Relaxed crystal structures

Sr2ZnI6 (P-31m), relaxed in r2SCAN:
{"group": "P-31m", "cell": {"a": 7.93, "c": 7.308}, "sites": [["Sr", "2c", "1/3", "2/3", 0], ["Zn", "1a", 0, 0, 0], ["I", "6k", 0.2961, 0, 0.235]]}

Sr2ZnI6 (Pc), relaxed in r2SCAN:
{"group": "Pc", "cell": {"a": 11.269, "b": 8.251, "c": 8.254, "beta": 104.28}, "sites": [["Sr", "2a", 0, 0.2023, 0], ["Sr", "2a", 0.325, 0.288, 0.6217], ["Zn", "2a", 0.6711, 0.2054, 0.3128], ["I", "2a", 0.1375, 0.4892, 0.8229], ["I", "2a", 0.1998, 0.0117, 0.3273], ["I", "2a", 0.4798, 0.3904, 0.3332], ["I", "2a", 0.5743, 0.0785, 0.7422], ["I", "2a", 0.775, 0.3729, 0.1196], ["I", "2a", 0.873, 0.1479, 0.5662]]}

Sr2ZnI6 (Pc), relaxed in r2SCAN:
{"group": "Pc", "cell": {"a": 21.667, "b": 4.533, "c": 8.417, "beta": 92.71}, "sites": [["Sr", "2a", 0.17, 0.2478, 0], ["Sr", "2a", 0.8294, 0.2517, -0.0156], ["I", "2a", 0.2554, 0.2536, 0.3364], ["I", "2a", 0.0844, 0.2515, 0.6635], ["I", "2a", 0.9148, 0.2488, 0.3208], ["I", "2a", 0.7438, 0.2473, 0.648], ["Zn", "2a", 0.4986, 0.5025, 0.1171], ["I", "2a", 0.4312, 0.0022, 0.1089], ["I", "2a", 0.5719, 0.5, 0.376]]}

Sr2ZnI6 (P-1), relaxed in r2SCAN:
{"group": "P-1", "cell": {"a": 7.628, "b": 9.795, "c": 11.886, "alpha": 101.79, "beta": 70.85, "gamma": 89.87}, "sites": [["Sr", "2i", -0.003, 0.9242, 0.1826], ["Sr", "2i", -0.0052, 0.4159, 0.1798], ["Zn", "2i", 0.3621, 0.2272, 0.4056], ["I", "2i", 0.2404, 0.1264, 0.0075], ["I", "2i", 0.2375, 0.6286, 0.015], ["I", "2i", 0.7368, 0.2134, 0.3507], ["I", "2i", 0.7458, 0.711, 0.3474], ["I", "2i", 0.2764, 0.977, 0.3425], ["I", "2i", 0.2751, 0.4438, 0.3397]]}

Sr2ZnI6 (P-1), relaxed in r2SCAN:
{"group": "P-1", "cell": {"a": 8.2, "b": 9.169, "c": 11.347, "alpha": 90.58, "beta": 71.22, "gamma": 74.75}, "sites": [["Sr", "2i", 0.0287, 0.8704, 0.1973], ["Sr", "2i", 0.0249, 0.371, 0.1899], ["Zn", "2i", 0.3593, 0.7831, 0.4234], ["I", "2i", 0.2302, 0.0709, 0.9884], ["I", "2i", 0.2336, 0.5699, 0.9885], ["I", "2i", 0.7096, 0.1994, 0.3326], ["I", "2i", 0.7136, 0.6938, 0.3419], ["I", "2i", 0.2331, 0.045, 0.3515], ["I", "2i", 0.215, 0.5872, 0.3567]]}

Sr2ZnI6 (P-1), relaxed in r2SCAN:
{"group": "P-1", "cell": {"a": 7.651, "b": 9.762, "c": 11.505, "alpha": 102.17, "beta": 80.4, "gamma": 89.97}, "sites": [["Sr", "2i", 0.0608, 0.9203, 0.1764], ["Sr", "2i", 0.0577, 0.4163, 0.1745], ["Zn", "2i", 0.199, 0.232, 0.4242], ["I", "2i", 0.245, 0.124, -0.002], ["I", "2i", 0.247, 0.6258, 0.0038], ["I", "2i", 0.8773, 0.2146, 0.3592], ["I", "2i", 0.8325, 0.7078, 0.3348], ["I", "2i", 0.3608, 0.9889, 0.3466], ["I", "2i", 0.359, 0.4358, 0.3445]]}

Sr2ZnI6 (C2/m), relaxed in r2SCAN:
{"group": "C2/m", "cell": {"a": 16.479, "b": 4.575, "c": 24.043, "beta": 117.6}, "sites": [["Sr", "4i", 0.2419, 0, 0.7336], ["Sr", "4i", 0.7537, 0, 0.9139], ["Zn", "4i", 0.4294, 0, 0.591], ["I", "4i", 0.3968, 0, 0.685], ["I", "4i", 0.6127, 0, 0.6308], ["I", "4i", 0.8698, 0, 0.8329], ["I", "4i", 0.3776, 0, 0.0154], ["I", "4i", 0.127, 0, 0.8146], ["I", "4i", 0.8746, 0, 0.5242]]}

Sr2ZnI6 (C2/m), relaxed in r2SCAN:
{"group": "C2/m", "cell": {"a": 45.109, "b": 9.759, "c": 7.627, "beta": 99.53}, "sites": [["Sr", "2a", 0, 0, 0], ["Sr", "2b", 0, 0.5, 0], ["Sr", "4f", 0.25, 0.25, 0.5], ["Sr", "8j", 0.0874, 0.2487, 0.2879], ["Zn", "4i", 0.1492, 0, 0.5486], ["Zn", "4i", 0.3121, 0, 0.7659], ["I", "4i", 0.0436, 0, 0.3904], ["I", "4i", 0.1328, 0, 0.1942], ["I", "4i", 0.209, 0, 0.6366], ["I", "4i", 0.2953, 0, 0.4105], ["I", "4i", 0.3722, 0, 0.8548], ["I", "4i", 0.4555, 0, 0.6078], ["I", "8j", 0.0435, 0.2502, 0.8944], ["I", "8j", 0.1299, 0.2241, 0.6727], ["I", "8j", 0.2073, 0.2755, 0.1131]]}

Sr2ZnI6 (P-1), relaxed in r2SCAN:
{"group": "P-1", "cell": {"a": 8.544, "b": 10.097, "c": 10.05, "alpha": 104.6, "beta": 76.69, "gamma": 90.02}, "sites": [["Sr", "2i", 0.9213, 0.9343, 0.2284], ["Sr", "2i", 0.9301, 0.4319, 0.2328], ["Zn", "2i", 0.6248, 0.2602, 0.5437], ["I", "2i", 0.1637, 0.1459, 0.0957], ["I", "2i", 0.1537, 0.6492, 0.0826], ["I", "2i", 0.6401, 0.1947, 0.2714], ["I", "2i", 0.6563, 0.6922, 0.2739], ["I", "2i", 0.7656, 0.0478, 0.5827], ["I", "2i", 0.7637, 0.4947, 0.5851]]}

Sr2ZnI6 (Pc), relaxed in r2SCAN:
{"group": "Pc", "cell": {"a": 84.775, "b": 4.537, "c": 8.416, "beta": 91.56}, "sites": [["Sr", "2a", 0, 0.2517, 0], ["Sr", "2a", 0.087, 0.25, -0.0018], ["Sr", "2a", 0.1739, 0.25, -0.0035], ["Sr", "2a", 0.2609, 0.25, -0.0052], ["Sr", "2a", 0.3478, 0.25, -0.0068], ["Sr", "2a", 0.4348, 0.25, -0.0084], ["Sr", "2a", 0.5217, 0.25, -0.0101], ["Sr", "2a", 0.6087, 0.2478, -0.0119], ["I", "2a", 0.0218, 0.2488, 0.3321], ["I", "2a", 0.1088, 0.25, 0.3303], ["I", "2a", 0.1957, 0.25, 0.3286], ["I", "2a", 0.2827, 0.25, 0.3269], ["I", "2a", 0.3696, 0.25, 0.3253], ["I", "2a", 0.4566, 0.25, 0.3237], ["I", "2a", 0.5435, 0.25, 0.322], ["I", "2a", 0.6305, 0.2536, 0.3202], ["I", "2a", 0.9782, 0.2473, 0.6679], ["I", "2a", 0.0651, 0.25, 0.6661], ["I", "2a", 0.1521, 0.25, 0.6644], ["I", "2a", 0.239, 0.25, 0.6627], ["I", "2a", 0.326, 0.25, 0.6611], ["I", "2a", 0.4129, 0.25, 0.6595], ["I", "2a", 0.4999, 0.25, 0.6578], ["I", "2a", 0.5868, 0.2515, 0.656], ["Zn", "2a", 0.6925, 0.4999, 0.089], ["Zn", "2a", 0.7669, 0.5, 0.1092], ["Zn", "2a", 0.8412, 0.4999, 0.1295], ["Zn", "2a", 0.9155, 0.5022, 0.1498], ["I", "2a", 0.6754, 0, 0.0843], ["I", "2a", 0.7497, 0, 0.1045], ["I", "2a", 0.824, -0.0001, 0.1248], ["I", "2a", 0.8983, 0.0018, 0.1451], ["I", "2a", 0.7113, 0.5005, 0.3441], ["I", "2a", 0.7856, 0.5, 0.3644], ["I", "2a", 0.8599, 0.5, 0.3846], ["I", "2a", 0.9343, 0.4995, 0.4049]]}

Sr2ZnI6 (P21/c), relaxed in r2SCAN:
{"group": "P2_1/c", "cell": {"a": 21.701, "b": 19.132, "c": 8.28, "beta": 90.59}, "sites": [["Sr", "4e", 0.1672, 0.1873, 0.2543], ["Sr", "4e", 0.1666, 0.6881, 0.2547], ["Sr", "4e", 0.1676, 0.0623, 0.7556], ["Sr", "4e", 0.1687, 0.5624, 0.7542], ["Zn", "4e", 0.4699, 0.5761, 0.0739], ["Zn", "4e", 0.4936, 0.233, 0.1067], ["I", "4e", 0.0841, 0.1874, 0.9187], ["I", "4e", 0.0844, 0.5624, 0.4204], ["I", "4e", 0.084, 0.6865, 0.9181], ["I", "4e", 0.0848, 0.0619, 0.419], ["I", "4e", 0.25, 0.1873, 0.5902], ["I", "4e", 0.2506, 0.5635, 0.0923], ["I", "4e", 0.2506, 0.6881, 0.5885], ["I", "4e", 0.2517, 0.0631, 0.0903], ["I", "4e", 0.417, 0.0461, 0.5162], ["I", "4e", 0.4169, 0.6753, 0.902], ["I", "4e", 0.4203, 0.2419, 0.8515], ["I", "4e", 0.4604, 0.6062, 0.3817]]}

ZnI2 (P-4m2), relaxed in r2SCAN:
{"group": "P-4m2", "cell": {"a": 4.177, "c": 6.592}, "sites": [["Zn", "1a", 0, 0, 0], ["I", "2g", 0, 0.5, 0.2431]]}

Sr2ZnI6 (P-1), relaxed in r2SCAN+rVV10:
{"group": "P-1", "cell": {"a": 6.55, "b": 9.804, "c": 12.089, "alpha": 101.56, "beta": 75.98, "gamma": 90.11}, "sites": [["Sr", "2i", 0.8689, 0.9301, 0.1953], ["Sr", "2i", 0.8856, 0.4157, 0.1882], ["Zn", "2i", 0.1868, 0.2268, 0.3986], ["I", "2i", 0.7355, 0.1354, 0.0382], ["I", "2i", 0.7231, 0.6371, 0.0528], ["I", "2i", 0.7862, 0.2274, 0.3958], ["I", "2i", 0.7876, 0.7169, 0.3834], ["I", "2i", 0.3203, 0.9704, 0.3043], ["I", "2i", 0.3281, 0.4298, 0.2969]]}

Sr2ZnI6 (P-1), relaxed in r2SCAN:
{"group": "P-1", "cell": {"a": 7.988, "b": 8.46, "c": 24.37, "alpha": 96.03, "beta": 95.44, "gamma": 90.79}, "sites": [["Sr", "2i", 0.1709, 0.0575, 0.2666], ["Sr", "2i", 0.2166, 0.904, 0.9334], ["Sr", "2i", 0.2364, 0.4064, 0.4541], ["Sr", "2i", 0.2866, 0.7486, 0.6258], ["Zn", "2i", 0.2969, 0.2288, 0.0805], ["Zn", "2i", 0.3423, 0.0913, 0.753], ["I", "2i", 0.0433, 0.4072, 0.3285], ["I", "2i", 0.0789, 0.2492, 0.9922], ["I", "2i", 0.0912, 0.2894, 0.1586], ["I", "2i", 0.0929, 0.7547, 0.5013], ["I", "2i", 0.1295, 0.0972, 0.6621], ["I", "2i", 0.1324, 0.1484, 0.8285], ["I", "2i", 0.3717, 0.0682, 0.3982], ["I", "2i", 0.3923, 0.7327, 0.2424], ["I", "2i", 0.3972, 0.9303, 0.0722], ["I", "2i", 0.4339, 0.4066, 0.5797], ["I", "2i", 0.4433, 0.5855, 0.914], ["I", "2i", 0.4457, 0.7912, 0.7565]]}
